Relaxed structures: P4/mbm Mo3B2(100) on Pnma SrHfO3(001)

5 cells of Mo3B2(100) on 2 of SrHfO3(001), with [010] along [100]; the film is strained by +3.7% and −3.9% in the plane and +0.2% along its normal. The learned potential PET-MAD placed the film on the substrate, for up to three pairs of terminations. DFT then relaxed up to 6 Å on each side of the interface, with the rest of the substrate held and the rest of the film rigid, and the same atoms of each slab alone.

The interface (40 B, 28 Hf, 60 Mo, 84 O and 28 Sr atoms), relaxed in r2SCAN+rVV10:
240
Lattice="5.779 0 0 0 16.2925 0 0 0 44.8" pbc="T T F"
O 1.903 0.051 6.724
O 1.902 4.026 6.724
O 1.903 8.197 6.724
O 1.902 12.173 6.724
O 5.577 6.112 7.255
O 5.577 14.258 7.255
Sr 3.018 6.114 7.43
Sr 3.018 14.26 7.43
Sr 3.037 2.041 7.586
Sr 3.037 10.187 7.586
O 5.605 2.039 7.674
Hf 0.235 4.12 7.686
Hf 0.235 8.103 7.685
O 5.605 10.186 7.674
Hf 0.235 12.266 7.686
Hf 0.235 16.249 7.685
O 4.115 4.258 8.841
O 4.116 7.964 8.842
O 4.115 12.404 8.841
O 4.116 16.11 8.842
O 1.126 4.311 9.413
O 1.126 7.907 9.412
O 1.126 12.457 9.413
O 1.126 16.054 9.412
O 2.74 2.038 10.115
O 2.74 10.184 10.115
Hf 2.921 0.008 10.487
Sr 0.147 2.038 10.546
Hf 2.921 4.067 10.487
Sr 5.608 6.111 10.533
Hf 2.921 8.154 10.487
Sr 0.147 10.184 10.546
Hf 2.921 12.213 10.487
Sr 5.608 14.257 10.533
O 2.985 6.111 10.877
O 2.985 14.257 10.877
O 4.516 0.291 11.776
O 4.516 3.782 11.776
O 4.516 8.438 11.776
O 4.516 11.928 11.776
O 1.627 0.291 12.139
O 1.627 3.782 12.139
O 1.627 8.438 12.139
O 1.627 11.928 12.139
O 0.079 6.11 13.005
O 0.079 14.256 13.005
Hf 0 0 13.398
Sr 3.031 2.037 13.368
Hf 0 4.073 13.398
Sr 2.748 6.11 13.428
Hf 0 8.146 13.398
Sr 3.031 10.183 13.368
Hf 0 12.219 13.398
Sr 2.748 14.256 13.428
O 5.7 2.037 13.791
O 5.7 10.183 13.791
O 4.152 4.364 14.657
O 4.152 7.855 14.657
O 4.152 12.511 14.657
O 4.152 16.001 14.657
O 1.263 4.364 15.02
O 1.263 7.855 15.02
O 1.263 12.511 15.02
O 1.263 16.001 15.02
O 2.81 2.037 15.886
O 2.81 10.183 15.886
Sr 5.638 6.11 16.249
Sr 5.638 14.256 16.249
Hf 2.889 0 16.279
Sr 0.141 2.037 16.309
Hf 2.889 4.073 16.279
Hf 2.889 8.146 16.279
Sr 0.141 10.183 16.309
Hf 2.889 12.219 16.279
O 2.969 6.11 16.672
O 2.969 14.256 16.672
O 4.516 0.291 17.537
O 4.516 3.782 17.537
O 4.516 8.438 17.537
O 4.516 11.928 17.537
O 1.627 0.291 17.901
O 1.627 3.782 17.901
O 1.627 8.438 17.901
O 1.627 11.928 17.901
O 0.079 6.11 18.767
O 0.079 14.256 18.767
Sr 3.031 2.037 19.13
Sr 3.031 10.183 19.13
Hf 0 0 19.159
Hf 0 4.073 19.159
Sr 2.748 6.11 19.189
Hf 0 8.146 19.159
Hf 0 12.219 19.159
Sr 2.748 14.256 19.189
O 5.7 2.037 19.552
O 5.7 10.183 19.552
O 4.152 4.364 20.418
O 4.152 7.855 20.418
O 4.152 12.511 20.418
O 4.152 16.001 20.418
O 1.273 4.336 20.796
O 1.274 7.884 20.796
O 1.257 12.491 20.803
O 1.256 16.021 20.803
O 2.788 2.04 21.643
O 2.789 10.18 21.643
Sr 5.583 6.111 21.852
Sr 5.58 14.256 21.936
Sr 0.171 2.038 22.005
Sr 0.172 10.182 22.005
Hf 2.884 0.004 22.081
Hf 2.914 4.078 22.073
Hf 2.914 8.142 22.074
Hf 2.884 12.216 22.081
O 2.991 6.11 22.419
O 2.962 14.257 22.466
O 4.6 0.305 23.177
O 4.683 3.854 23.155
O 4.683 8.368 23.156
O 4.603 11.919 23.176
O 1.74 0.315 23.801
O 1.864 3.796 23.825
O 1.864 8.426 23.825
O 1.743 11.906 23.803
O 0.312 6.111 24.204
O 5.754 14.257 24.389
Hf 0.079 4.169 24.742
Hf 0.079 8.053 24.745
Hf 5.753 0.02 24.794
Hf 5.755 12.2 24.795
Sr 2.781 6.11 25.13
Sr 2.96 2.07 25.232
O 5.696 2.147 25.209
Sr 2.963 10.149 25.233
O 5.697 10.075 25.209
Sr 2.827 14.255 25.168
O 4.156 0.028 26.13
O 4.424 4.554 26.143
O 4.419 7.669 26.14
O 4.158 12.195 26.128
Mo 0.023 2.667 27.34
Mo 0.027 9.57 27.34
Mo 5.665 6.118 27.383
B 1.477 4.471 27.522
B 1.477 7.766 27.52
Mo 5.755 12.72 27.565
Mo 5.757 15.813 27.567
B 1.537 1.138 27.744
B 1.538 11.102 27.741
B 1.572 14.266 27.837
Mo 3.736 4.41 28.133
Mo 3.736 7.826 28.132
Mo 3.768 1.098 28.179
Mo 3.768 11.141 28.177
Mo 3.768 14.267 28.374
B 0.23 4.419 28.863
B 0.23 7.819 28.863
B 0.24 1.21 29.025
B 0.24 11.03 29.023
B 0.288 14.266 29.118
Mo 1.916 6.119 29.208
Mo 1.94 2.845 29.328
Mo 1.941 9.394 29.329
Mo 1.966 12.633 29.461
Mo 1.965 15.899 29.463
Mo 4.758 6.119 30.114
Mo 4.761 2.872 30.16
Mo 4.761 9.367 30.159
Mo 4.764 12.61 30.273
Mo 4.764 15.921 30.274
B 3.132 4.505 30.549
B 3.133 7.735 30.548
B 3.153 1.273 30.606
B 3.153 10.966 30.605
B 3.156 14.266 30.672
Mo 0.902 4.51 31.214
Mo 0.902 7.73 31.214
Mo 0.906 1.269 31.288
Mo 0.906 10.97 31.287
Mo 0.902 14.266 31.339
B 4.45 1.26 31.936
B 4.449 4.5 31.887
B 4.449 7.739 31.887
B 4.45 10.979 31.935
B 4.449 14.266 31.966
Mo 2.772 2.889 32.329
Mo 2.769 6.12 32.31
Mo 2.772 9.351 32.33
Mo 2.78 12.619 32.356
Mo 2.78 15.913 32.357
Mo 5.675 2.861 33.227
Mo 5.675 6.12 33.227
Mo 5.675 9.378 33.227
Mo 5.675 12.637 33.227
Mo 5.675 15.895 33.227
B 1.548 1.232 33.61
B 1.548 4.49 33.61
B 1.548 7.749 33.61
B 1.548 11.008 33.61
B 1.548 14.266 33.61
Mo 3.791 1.231 34.24
Mo 3.791 4.49 34.24
Mo 3.791 7.748 34.24
Mo 3.791 11.007 34.24
Mo 3.791 14.265 34.24
B 0.26 1.232 34.948
B 0.26 4.491 34.948
B 0.26 7.749 34.948
B 0.26 11.008 34.948
B 0.26 14.266 34.948
Mo 1.881 2.861 35.351
Mo 1.881 6.12 35.351
Mo 1.881 9.378 35.351
Mo 1.881 12.636 35.351
Mo 1.881 15.895 35.351
Mo 4.81 2.864 36.165
Mo 4.81 6.122 36.165
Mo 4.81 9.381 36.165
Mo 4.81 12.639 36.165
Mo 4.81 15.898 36.165
B 3.109 1.232 36.544
B 3.109 4.49 36.544
B 3.109 7.749 36.544
B 3.109 11.007 36.544
B 3.109 14.266 36.544
Mo 0.896 1.229 37.373
Mo 0.896 4.488 37.373
Mo 0.896 7.746 37.373
Mo 0.896 11.005 37.373
Mo 0.896 14.263 37.373
B 4.401 1.233 37.76
B 4.401 4.492 37.76
B 4.401 7.75 37.76
B 4.401 11.009 37.76
B 4.401 14.267 37.76
Mo 2.903 2.862 38.107
Mo 2.903 6.12 38.107
Mo 2.903 9.379 38.107
Mo 2.903 12.637 38.107
Mo 2.903 15.896 38.107

The strained slab of P4/mbm Mo3B2(100) alone (40 B and 60 Mo atoms), relaxed in r2SCAN+rVV10:
100
Lattice="5.779 0 0 0 16.2925 0 0 0 24" pbc="T T F"
Mo 5.691 2.869 6.685
Mo 5.691 6.128 6.685
Mo 5.691 9.386 6.685
Mo 5.691 12.645 6.685
Mo 5.691 15.903 6.685
B 1.451 1.24 7.015
B 1.451 4.498 7.015
B 1.451 7.757 7.015
B 1.451 11.016 7.015
B 1.451 14.274 7.015
Mo 3.695 1.24 7.342
Mo 3.695 4.499 7.342
Mo 3.695 7.757 7.342
Mo 3.695 11.016 7.342
Mo 3.695 14.274 7.342
B 0.166 1.24 8.242
B 0.166 4.498 8.242
B 0.166 7.757 8.242
B 0.166 11.015 8.243
B 0.166 14.274 8.242
Mo 1.887 2.869 8.639
Mo 1.887 6.128 8.639
Mo 1.887 9.386 8.639
Mo 1.887 12.645 8.639
Mo 1.887 15.903 8.639
Mo 4.697 2.869 9.407
Mo 4.697 6.128 9.407
Mo 4.697 9.386 9.407
Mo 4.697 12.645 9.407
Mo 4.697 15.903 9.407
B 3.088 1.24 9.826
B 3.088 4.499 9.826
B 3.088 7.757 9.826
B 3.088 11.016 9.826
B 3.088 14.274 9.826
Mo 0.837 1.24 10.509
Mo 0.837 4.499 10.509
Mo 0.837 7.757 10.509
Mo 0.837 11.016 10.509
Mo 0.837 14.274 10.509
B 4.388 1.24 11.152
B 4.388 4.499 11.152
B 4.388 7.757 11.152
B 4.388 11.016 11.152
B 4.388 14.274 11.152
Mo 2.727 2.87 11.578
Mo 2.727 6.128 11.578
Mo 2.727 9.387 11.578
Mo 2.727 12.645 11.578
Mo 2.727 15.904 11.578
Mo 5.621 2.869 12.461
Mo 5.621 6.128 12.461
Mo 5.621 9.386 12.461
Mo 5.621 12.645 12.461
Mo 5.621 15.903 12.461
B 1.493 1.24 12.844
B 1.493 4.499 12.844
B 1.493 7.757 12.844
B 1.493 11.016 12.844
B 1.493 14.274 12.844
Mo 3.736 1.239 13.474
Mo 3.736 4.498 13.474
Mo 3.736 7.756 13.474
Mo 3.736 11.015 13.474
Mo 3.736 14.273 13.474
B 0.206 1.241 14.182
B 0.206 4.499 14.182
B 0.206 7.758 14.182
B 0.206 11.016 14.182
B 0.206 14.275 14.182
Mo 1.827 2.869 14.584
Mo 1.827 6.128 14.584
Mo 1.827 9.386 14.584
Mo 1.827 12.645 14.584
Mo 1.827 15.903 14.584
Mo 4.756 2.872 15.399
Mo 4.756 6.131 15.399
Mo 4.756 9.389 15.399
Mo 4.756 12.648 15.399
Mo 4.756 15.906 15.399
B 3.055 1.24 15.777
B 3.055 4.498 15.777
B 3.055 7.757 15.777
B 3.055 11.015 15.777
B 3.055 14.274 15.777
Mo 0.842 1.238 16.606
Mo 0.842 4.496 16.606
Mo 0.842 7.755 16.606
Mo 0.842 11.013 16.606
Mo 0.842 14.272 16.606
B 4.346 1.242 16.994
B 4.346 4.5 16.994
B 4.346 7.759 16.994
B 4.346 11.017 16.994
B 4.346 14.275 16.994
Mo 2.849 2.87 17.34
Mo 2.849 6.128 17.34
Mo 2.849 9.387 17.34
Mo 2.849 12.646 17.34
Mo 2.849 15.904 17.34

The interface (40 B, 28 Hf, 60 Mo, 84 O and 28 Sr atoms), relaxed in r2SCAN+rVV10:
240
Lattice="5.779 0 0 0 16.2925 0 0 0 46.08" pbc="T T F"
O 1.903 0.051 7.019
O 1.902 4.026 7.019
O 1.903 8.197 7.019
O 1.902 12.173 7.019
O 5.577 6.112 7.55
O 5.577 14.258 7.55
Sr 3.018 6.114 7.725
Sr 3.018 14.26 7.725
Sr 3.037 2.041 7.881
Sr 3.037 10.187 7.881
O 5.605 2.039 7.969
Hf 0.235 4.12 7.981
Hf 0.235 8.103 7.98
O 5.605 10.186 7.969
Hf 0.235 12.266 7.981
Hf 0.235 16.249 7.98
O 4.115 4.258 9.136
O 4.116 7.964 9.137
O 4.115 12.404 9.136
O 4.116 16.11 9.137
O 1.126 4.311 9.708
O 1.126 7.907 9.707
O 1.126 12.457 9.708
O 1.126 16.054 9.707
O 2.74 2.038 10.409
O 2.74 10.184 10.409
Hf 2.921 0.008 10.782
Sr 0.147 2.038 10.841
Hf 2.921 4.067 10.782
Sr 5.608 6.111 10.828
Hf 2.921 8.154 10.782
Sr 0.147 10.184 10.841
Hf 2.921 12.213 10.782
Sr 5.608 14.257 10.828
O 2.985 6.111 11.171
O 2.985 14.257 11.171
O 4.516 0.291 12.071
O 4.516 3.782 12.071
O 4.516 8.438 12.071
O 4.516 11.928 12.071
O 1.627 0.291 12.434
O 1.627 3.782 12.434
O 1.627 8.438 12.434
O 1.627 11.928 12.434
O 0.079 6.11 13.3
O 0.079 14.256 13.3
Hf 0 0 13.693
Sr 3.031 2.037 13.663
Hf 0 4.073 13.693
Sr 2.748 6.11 13.723
Hf 0 8.146 13.693
Sr 3.031 10.183 13.663
Hf 0 12.219 13.693
Sr 2.748 14.256 13.723
O 5.7 2.037 14.086
O 5.7 10.183 14.086
O 4.152 4.364 14.951
O 4.152 7.855 14.951
O 4.152 12.511 14.951
O 4.152 16.001 14.951
O 1.263 4.364 15.315
O 1.263 7.855 15.315
O 1.263 12.511 15.315
O 1.263 16.001 15.315
O 2.81 2.037 16.181
O 2.81 10.183 16.181
Sr 5.638 6.11 16.544
Sr 5.638 14.256 16.544
Hf 2.889 0 16.574
Sr 0.141 2.037 16.604
Hf 2.889 4.073 16.574
Hf 2.889 8.146 16.574
Sr 0.141 10.183 16.604
Hf 2.889 12.219 16.574
O 2.969 6.11 16.966
O 2.969 14.256 16.966
O 4.516 0.291 17.832
O 4.516 3.782 17.832
O 4.516 8.438 17.832
O 4.516 11.928 17.832
O 1.627 0.291 18.196
O 1.627 3.782 18.196
O 1.627 8.438 18.196
O 1.627 11.928 18.196
O 0.079 6.11 19.062
O 0.079 14.256 19.062
Sr 3.031 2.037 19.424
Sr 3.031 10.183 19.424
Hf 0 0 19.454
Hf 0 4.073 19.454
Sr 2.748 6.11 19.484
Hf 0 8.146 19.454
Hf 0 12.219 19.454
Sr 2.748 14.256 19.484
O 5.7 2.037 19.847
O 5.7 10.183 19.847
O 4.152 4.364 20.713
O 4.152 7.855 20.713
O 4.152 12.511 20.713
O 4.152 16.001 20.713
O 1.278 4.32 21.102
O 1.289 7.878 21.098
O 1.289 12.488 21.098
O 1.278 16.046 21.102
O 2.819 2.037 21.93
O 2.82 10.183 21.996
Sr 5.607 6.08 22.211
Sr 5.607 14.286 22.211
Sr 0.215 2.036 22.257
Sr 0.192 10.182 22.271
Hf 2.898 0.013 22.396
Hf 2.898 4.06 22.396
Hf 2.909 8.13 22.384
Hf 2.909 12.236 22.384
O 2.978 6.08 22.757
O 2.978 14.286 22.757
O 4.786 8.264 23.286
O 4.786 12.102 23.286
O 4.704 0.267 23.414
O 4.705 3.806 23.414
O 1.762 0.382 24.127
O 1.764 3.691 24.128
O 1.925 8.336 24.176
O 1.925 12.029 24.176
O 0.252 6.086 24.765
O 0.251 14.279 24.766
Hf 0.001 8.166 24.945
Hf 0.001 12.199 24.945
Hf 5.729 0.001 25.059
Hf 5.73 4.072 25.059
O 0.166 10.183 25.086
Sr 2.675 6.24 25.503
Sr 2.675 14.125 25.505
Sr 2.801 2.036 25.736
O 5.479 2.037 25.705
Sr 2.702 10.182 25.883
O 4.166 8.149 26.135
O 4.166 12.216 26.135
O 4.134 4.505 26.192
O 4.133 15.862 26.192
Mo 5.168 2.037 27.861
Mo 4.813 5.137 27.958
Mo 4.806 8.416 27.993
Mo 4.806 11.95 27.993
Mo 4.812 15.23 27.958
B 2.92 2.037 28.663
B 2.748 5.33 28.75
B 2.697 8.576 28.764
B 2.697 11.79 28.764
B 2.748 15.036 28.75
Mo 1.008 0.396 29.031
Mo 1.008 3.678 29.031
Mo 0.969 6.935 29.046
Mo 0.969 13.431 29.046
Mo 0.96 10.183 29.078
Mo 3.981 0.389 29.878
Mo 3.981 3.685 29.878
Mo 3.936 6.946 29.895
Mo 3.935 10.183 29.859
Mo 3.936 13.421 29.895
B 5.631 2.037 30.259
B 5.614 5.323 30.266
B 5.592 8.569 30.284
B 5.592 11.798 30.284
B 5.614 15.043 30.266
Mo 2.086 2.037 30.906
Mo 2.063 5.295 30.948
Mo 2.063 15.071 30.948
Mo 2.037 8.565 30.958
Mo 2.037 11.801 30.958
B 4.31 2.037 31.624
B 4.303 5.288 31.638
B 4.282 8.559 31.642
B 4.282 11.807 31.642
B 4.303 15.078 31.638
Mo 0.172 0.411 31.992
Mo 0.172 3.663 31.992
Mo 0.151 6.934 32.003
Mo 0.137 10.183 32.007
Mo 0.151 13.432 32.003
Mo 3.032 0.417 32.909
Mo 3.032 3.656 32.909
Mo 3.025 6.917 32.907
Mo 3.023 10.183 32.909
Mo 3.025 13.448 32.907
B 1.393 2.036 33.273
B 1.39 5.295 33.279
B 1.387 8.553 33.283
B 1.387 11.812 33.283
B 1.39 15.07 33.279
Mo 4.923 2.037 33.953
Mo 4.923 5.295 33.953
Mo 4.923 8.554 33.953
Mo 4.923 11.812 33.953
Mo 4.923 15.071 33.953
B 2.686 2.037 34.625
B 2.686 5.295 34.625
B 2.686 8.554 34.625
B 2.686 11.812 34.625
B 2.686 15.071 34.625
Mo 1.018 0.406 34.967
Mo 1.018 3.664 34.967
Mo 1.018 6.923 34.967
Mo 1.018 10.181 34.967
Mo 1.018 13.44 34.967
Mo 3.943 0.41 35.881
Mo 3.943 3.668 35.881
Mo 3.943 6.927 35.881
Mo 3.943 10.185 35.881
Mo 3.943 13.444 35.881
B 5.594 2.037 36.351
B 5.594 5.295 36.351
B 5.594 8.554 36.351
B 5.594 11.812 36.351
B 5.594 15.071 36.351
Mo 2.054 2.034 36.928
Mo 2.054 5.293 36.928
Mo 2.054 8.551 36.928
Mo 2.054 11.81 36.928
Mo 2.054 15.068 36.928
B 4.273 2.035 37.648
B 4.273 5.293 37.648
B 4.273 8.552 37.648
B 4.273 11.81 37.648
B 4.273 15.069 37.648
Mo 0.104 0.41 38.05
Mo 0.104 3.668 38.05
Mo 0.104 6.927 38.05
Mo 0.104 10.185 38.05
Mo 0.104 13.444 38.05
Mo 2.979 0.404 38.781
Mo 2.979 3.662 38.781
Mo 2.979 6.921 38.781
Mo 2.979 10.179 38.781
Mo 2.979 13.438 38.781
B 1.468 2.037 39.074
B 1.468 5.296 39.074
B 1.468 8.554 39.074
B 1.468 11.813 39.074
B 1.468 15.071 39.074

The strained slab of P4/mbm Mo3B2(100) alone (40 B and 60 Mo atoms), relaxed in r2SCAN+rVV10:
100
Lattice="5.779 0 0 0 16.2925 0 0 0 25.6" pbc="T T F"
Mo 4.872 2.039 7.261
Mo 4.872 5.298 7.261
Mo 4.872 8.556 7.261
Mo 4.872 11.815 7.261
Mo 4.872 15.073 7.261
B 2.767 2.039 7.969
B 2.767 5.297 7.969
B 2.767 8.556 7.969
B 2.767 11.814 7.969
B 2.767 15.073 7.969
Mo 1.008 0.41 8.323
Mo 1.008 3.669 8.323
Mo 1.008 6.927 8.323
Mo 1.008 10.186 8.323
Mo 1.008 13.444 8.323
Mo 3.96 0.41 9.138
Mo 3.96 3.668 9.138
Mo 3.96 6.927 9.138
Mo 3.96 10.185 9.138
Mo 3.96 13.444 9.138
B 5.598 2.039 9.504
B 5.598 5.298 9.504
B 5.598 8.556 9.504
B 5.598 11.815 9.504
B 5.598 15.073 9.504
Mo 2.05 2.039 10.191
Mo 2.05 5.298 10.191
Mo 2.05 8.556 10.191
Mo 2.05 11.815 10.191
Mo 2.05 15.073 10.191
B 4.288 2.039 10.879
B 4.288 5.297 10.879
B 4.288 8.556 10.879
B 4.288 11.814 10.879
B 4.288 15.073 10.879
Mo 0.141 0.41 11.246
Mo 0.141 3.669 11.246
Mo 0.141 6.927 11.246
Mo 0.141 10.185 11.246
Mo 0.141 13.444 11.246
Mo 3.027 0.41 12.147
Mo 3.027 3.668 12.147
Mo 3.027 6.927 12.147
Mo 3.027 10.185 12.147
Mo 3.027 13.444 12.147
B 1.385 2.039 12.526
B 1.385 5.297 12.526
B 1.385 8.556 12.526
B 1.385 11.814 12.526
B 1.385 15.073 12.526
Mo 4.923 2.039 13.199
Mo 4.923 5.298 13.199
Mo 4.923 8.556 13.199
Mo 4.923 11.815 13.199
Mo 4.923 15.073 13.199
B 2.686 2.039 13.871
B 2.686 5.298 13.871
B 2.686 8.556 13.871
B 2.686 11.815 13.871
B 2.686 15.073 13.871
Mo 1.017 0.408 14.213
Mo 1.017 3.667 14.213
Mo 1.017 6.925 14.213
Mo 1.017 10.184 14.213
Mo 1.017 13.442 14.213
Mo 3.942 0.412 15.128
Mo 3.942 3.671 15.128
Mo 3.942 6.93 15.128
Mo 3.942 10.188 15.128
Mo 3.942 13.447 15.128
B 5.593 2.039 15.598
B 5.593 5.298 15.598
B 5.593 8.556 15.598
B 5.593 11.815 15.598
B 5.593 15.073 15.598
Mo 2.053 2.037 16.174
Mo 2.053 5.295 16.174
Mo 2.053 8.554 16.174
Mo 2.053 11.812 16.174
Mo 2.053 15.071 16.174
B 4.272 2.038 16.894
B 4.272 5.296 16.894
B 4.272 8.555 16.894
B 4.272 11.813 16.894
B 4.272 15.072 16.894
Mo 0.103 0.412 17.297
Mo 0.103 3.671 17.297
Mo 0.103 6.929 17.297
Mo 0.103 10.188 17.297
Mo 0.103 13.446 17.297
Mo 2.978 0.406 18.027
Mo 2.978 3.665 18.027
Mo 2.978 6.924 18.027
Mo 2.978 10.182 18.027
Mo 2.978 13.441 18.027
B 1.467 2.04 18.321
B 1.467 5.298 18.321
B 1.467 8.557 18.321
B 1.467 11.816 18.321
B 1.467 15.074 18.321

The interface (40 B, 28 Hf, 60 Mo, 84 O and 28 Sr atoms), relaxed in r2SCAN+rVV10:
240
Lattice="5.779 0 0 0 16.2925 0 0 0 44.8" pbc="T T F"
O 1.903 0.051 6.637
O 1.902 4.026 6.637
O 1.903 8.197 6.637
O 1.902 12.173 6.637
O 5.577 6.112 7.168
O 5.577 14.258 7.168
Sr 3.018 6.114 7.343
Sr 3.018 14.26 7.343
Sr 3.037 2.041 7.499
Sr 3.037 10.187 7.499
O 5.605 2.039 7.586
Hf 0.235 4.12 7.599
Hf 0.235 8.103 7.598
O 5.605 10.186 7.586
Hf 0.235 12.266 7.599
Hf 0.235 16.249 7.598
O 4.115 4.258 8.754
O 4.116 7.964 8.755
O 4.115 12.404 8.754
O 4.116 16.11 8.755
O 1.126 4.311 9.326
O 1.126 7.907 9.325
O 1.126 12.457 9.326
O 1.126 16.054 9.325
O 2.74 2.038 10.027
O 2.74 10.184 10.027
Hf 2.921 0.008 10.4
Hf 2.921 4.067 10.4
Sr 5.608 6.111 10.445
Hf 2.921 8.154 10.4
Hf 2.921 12.213 10.4
Sr 5.608 14.257 10.445
Sr 0.147 2.038 10.459
Sr 0.147 10.184 10.459
O 2.985 6.111 10.789
O 2.985 14.257 10.789
O 4.516 0.291 11.689
O 4.516 3.782 11.689
O 4.516 8.438 11.689
O 4.516 11.928 11.689
O 1.627 0.291 12.052
O 1.627 3.782 12.052
O 1.627 8.438 12.052
O 1.627 11.928 12.052
O 0.079 6.11 12.918
O 0.079 14.256 12.918
Hf 0 0 13.311
Sr 3.031 2.037 13.281
Hf 0 4.073 13.311
Sr 2.748 6.11 13.341
Hf 0 8.146 13.311
Sr 3.031 10.183 13.281
Hf 0 12.219 13.311
Sr 2.748 14.256 13.341
O 5.7 2.037 13.704
O 5.7 10.183 13.704
O 4.152 4.364 14.569
O 4.152 7.855 14.569
O 4.152 12.511 14.569
O 4.152 16.001 14.569
O 1.263 4.364 14.933
O 1.263 7.855 14.933
O 1.263 12.511 14.933
O 1.263 16.001 14.933
O 2.81 2.037 15.799
O 2.81 10.183 15.799
Hf 2.889 0 16.191
Sr 0.141 2.037 16.221
Hf 2.889 4.073 16.191
Sr 5.638 6.11 16.162
Hf 2.889 8.146 16.191
Sr 0.141 10.183 16.221
Hf 2.889 12.219 16.191
Sr 5.638 14.256 16.162
O 2.969 6.11 16.584
O 2.969 14.256 16.584
O 4.516 0.291 17.45
O 4.516 3.782 17.45
O 4.516 8.438 17.45
O 4.516 11.928 17.45
O 1.627 0.291 17.814
O 1.627 3.782 17.814
O 1.627 8.438 17.814
O 1.627 11.928 17.814
O 0.079 6.11 18.679
O 0.079 14.256 18.679
Sr 3.031 2.037 19.042
Sr 3.031 10.183 19.042
Hf 0 0 19.072
Hf 0 4.073 19.072
Sr 2.748 6.11 19.102
Hf 0 8.146 19.072
Hf 0 12.219 19.072
Sr 2.748 14.256 19.102
O 5.7 2.037 19.465
O 5.7 10.183 19.465
O 4.152 4.364 20.331
O 4.152 7.855 20.331
O 4.152 12.511 20.331
O 4.152 16.001 20.331
O 1.252 4.257 20.691
O 1.253 7.974 20.706
O 1.253 12.392 20.706
O 1.252 16.108 20.692
O 3.041 2.036 21.738
O 2.996 10.183 21.667
Hf 2.863 4.098 21.941
Hf 2.924 8.139 21.916
Hf 2.924 12.226 21.916
Hf 2.863 16.267 21.941
Sr 5.749 6.117 21.98
Sr 0.148 10.182 22.029
Sr 5.747 14.249 21.979
Sr 0.023 2.037 22.115
O 2.76 6.113 22.137
O 2.761 14.253 22.137
O 4.547 8.113 23.241
O 4.547 12.253 23.241
O 4.368 4.112 23.381
O 4.369 16.253 23.381
O 1.511 0.28 23.549
O 1.51 3.793 23.549
O 1.751 8.377 23.616
O 1.751 11.988 23.616
O 0.288 6.149 24.431
O 0.29 14.217 24.43
O 5.708 10.182 24.504
Sr 2.938 2.037 24.582
Sr 3.017 6.307 24.564
Sr 3.226 10.182 24.563
Sr 3.014 14.059 24.564
O 5.411 2.036 24.829
Hf 5.753 4.144 24.936
Hf 0.14 8.185 24.907
Hf 0.139 12.18 24.906
Hf 5.752 16.22 24.936
O 4.218 8.361 26.097
O 4.218 12.003 26.097
O 4.289 5.019 26.207
O 4.289 15.344 26.207
B 1.126 10.181 27.001
B 1.089 0.435 27.119
B 1.09 3.636 27.119
B 1.11 6.893 27.08
B 1.11 13.471 27.08
Mo 2.603 8.499 27.383
Mo 2.603 11.865 27.383
Mo 2.649 5.185 27.467
Mo 2.649 15.178 27.467
Mo 2.621 2.035 27.646
Mo 5.399 8.508 28.017
Mo 5.399 11.855 28.017
Mo 5.434 5.24 28.067
Mo 5.434 15.123 28.067
Mo 5.479 2.035 28.208
B 3.832 6.888 28.626
B 3.828 10.182 28.585
B 3.832 13.476 28.626
B 3.878 0.444 28.657
B 3.878 3.627 28.657
Mo 1.577 10.182 29.235
Mo 1.606 0.375 29.311
Mo 1.606 3.697 29.311
Mo 1.586 6.93 29.272
Mo 1.586 13.434 29.272
B 5.151 10.182 29.836
B 5.156 0.393 29.909
B 5.156 3.678 29.909
B 5.154 6.926 29.859
B 5.154 13.438 29.859
Mo 3.499 5.295 30.346
Mo 3.495 8.558 30.31
Mo 3.495 11.807 30.31
Mo 3.499 15.069 30.346
Mo 3.506 2.036 30.382
Mo 0.595 2.036 31.247
Mo 0.596 5.306 31.243
Mo 0.601 8.563 31.229
Mo 0.601 11.801 31.229
Mo 0.596 15.058 31.243
B 2.258 0.404 31.608
B 2.258 3.667 31.608
B 2.26 6.934 31.582
B 2.26 10.182 31.568
B 2.259 13.431 31.582
Mo 4.501 0.407 32.269
Mo 4.501 3.666 32.269
Mo 4.501 6.924 32.269
Mo 4.501 10.183 32.269
Mo 4.501 13.441 32.269
B 0.961 0.406 32.943
B 0.961 3.664 32.943
B 0.961 6.923 32.943
B 0.961 10.181 32.943
B 0.961 13.44 32.943
Mo 2.613 2.036 33.303
Mo 2.613 5.295 33.303
Mo 2.613 8.553 33.303
Mo 2.613 11.812 33.303
Mo 2.613 15.07 33.303
Mo 5.497 2.035 34.221
Mo 5.497 5.294 34.221
Mo 5.497 8.552 34.221
Mo 5.497 11.811 34.221
Mo 5.497 15.069 34.221
B 3.859 0.406 34.589
B 3.859 3.664 34.589
B 3.859 6.923 34.589
B 3.859 10.181 34.589
B 3.859 13.44 34.589
Mo 1.615 0.406 35.259
Mo 1.615 3.665 35.259
Mo 1.615 6.923 35.259
Mo 1.615 10.182 35.259
Mo 1.615 13.44 35.259
B 5.193 0.403 35.974
B 5.193 3.661 35.974
B 5.193 6.92 35.974
B 5.193 10.178 35.974
B 5.193 13.437 35.974
Mo 3.557 2.03 36.356
Mo 3.557 5.289 36.356
Mo 3.557 8.548 36.356
Mo 3.557 11.806 36.356
Mo 3.557 15.065 36.356
Mo 0.635 2.033 37.132
Mo 0.635 5.292 37.132
Mo 0.635 8.55 37.132
Mo 0.635 11.809 37.132
Mo 0.635 15.067 37.132
B 2.303 0.4 37.51
B 2.303 3.658 37.51
B 2.303 6.917 37.51
B 2.303 10.175 37.51
B 2.303 13.434 37.51
Mo 4.384 0.412 38.184
Mo 4.384 3.671 38.184
Mo 4.384 6.929 38.184
Mo 4.384 10.188 38.184
Mo 4.384 13.446 38.184
